Relaxed point defects in CdZnTe2 (I-42d)

Each is one defect in a periodic cell, named by the atoms that it adds and removes. Nearby atoms may have rearranged, and its site needn't be the most stable one. Unless it was free, the lattice is the bulk crystal's, which may come from another functional.

Li in place of one Zn atom (Cd24LiTe48Zn23, charge -1), relaxed in r2SCAN:
96
Lattice="-9.5333 -9.5333 -6.2798 9.5333 -9.5333 -6.2798 6.3556 -6.3556 12.5596" pbc="T T T"
Te 1.75 -17.489 -10.985
Cd -0.039 -15.908 -9.413
Te 1.612 -20.511 -7.883
Te 1.592 -14.164 -7.851
Te -4.78 -14.141 -7.857
Zn 0.005 -12.739 -6.278
Zn 6.359 -12.698 -6.272
Cd 3.16 -9.556 -6.283
Cd 9.52 -9.532 -6.264
Cd 3.163 -15.91 -6.229
Te 4.887 -7.95 -4.751
Te 4.908 -20.662 -4.708
Te 1.44 -17.465 -4.687
Te -1.427 -14.318 -4.703
Te 4.932 -14.289 -4.713
Te -4.892 -11.131 -4.741
Te 1.427 -11.141 -4.702
Te 7.777 -11.118 -4.705
Te -1.444 -7.95 -4.698
Zn -6.349 -9.587 -3.152
Zn 6.343 -9.483 -3.15
Cd 3.172 -6.358 -3.15
Cd 3.167 -19.03 -3.147
Zn 0.055 -15.897 -3.137
Zn 6.356 -15.877 -3.131
Cd -3.171 -12.735 -3.149
Cd 3.189 -12.71 -3.127
Cd 9.573 -12.7 -3.142
Zn -0.004 -9.545 -3.137
Cd -3.196 -6.364 -3.122
Te 4.759 -23.679 -1.569
Te -1.583 -17.321 -1.58
Te 4.786 -17.319 -1.551
Te 7.946 -14.445 -1.576
Te -1.598 -10.971 -1.567
Te 4.773 -10.963 -1.576
Te -4.782 -8.104 -1.576
Te 1.588 -8.11 -1.574
Te 7.917 -8.094 -1.604
Te -1.596 -4.607 -1.571
Te 1.589 -14.435 -1.543
Cd 6.364 -19.066 0.002
Zn 3.171 -15.896 0.001
Zn 9.527 -15.873 0.004
Cd -0.002 -12.707 0.008
Cd 6.365 -12.702 0.037
Zn -3.201 -9.538 -0.002
Zn 3.19 -9.536 0.003
Li 9.522 -9.545 -0.008
Cd -0.012 -6.368 -0.008
Cd 6.373 -6.377 -0.039
Zn 3.177 -3.182 -0.006
Te 4.608 -20.644 1.547
Te 1.745 -4.794 1.543
Te 1.734 -17.487 1.566
Te 8.108 -17.479 1.575
Te -1.75 -14.305 1.569
Te 4.593 -14.318 1.572
Te 10.959 -14.295 1.581
Te 8.082 -11.153 1.596
Te 1.748 -11.122 1.58
Te 4.623 -7.955 1.578
Te -1.761 -7.95 1.571
Zn 3.172 -19.073 3.134
Cd -0.008 -15.896 3.137
Cd 6.351 -15.897 3.137
Cd 12.695 -15.884 3.133
Zn -3.191 -12.712 3.132
Zn 3.177 -12.719 3.148
Zn 9.476 -12.717 3.145
Cd 6.37 -9.58 3.136
Cd -0.005 -9.533 3.142
Zn 3.187 -6.366 3.132
Zn 9.524 -19.078 3.152
Te 4.776 -17.654 4.703
Te 11.118 -17.639 4.709
Te 7.93 -14.173 4.734
Te 1.579 -14.149 4.71
Te -1.593 -11.287 4.704
Te 4.74 -11.28 4.736
Te 11.116 -11.287 4.691
Te 1.581 -7.782 4.711
Te 4.775 -4.944 4.714
Cd 3.154 -3.169 6.236
Cd 3.189 -15.897 6.263
Zn -0.015 -12.723 6.287
Zn 6.343 -12.722 6.286
Zn 12.694 -12.702 6.267
Cd 3.158 -9.534 6.29
Cd 9.53 -9.542 6.257
Zn 6.367 -6.373 6.271
Te 7.776 -11.121 7.845
Te 4.915 -7.943 7.848
Te 1.42 -11.129 7.855
Zn 6.349 -9.53 9.419
Te 7.933 -8.099 10.995
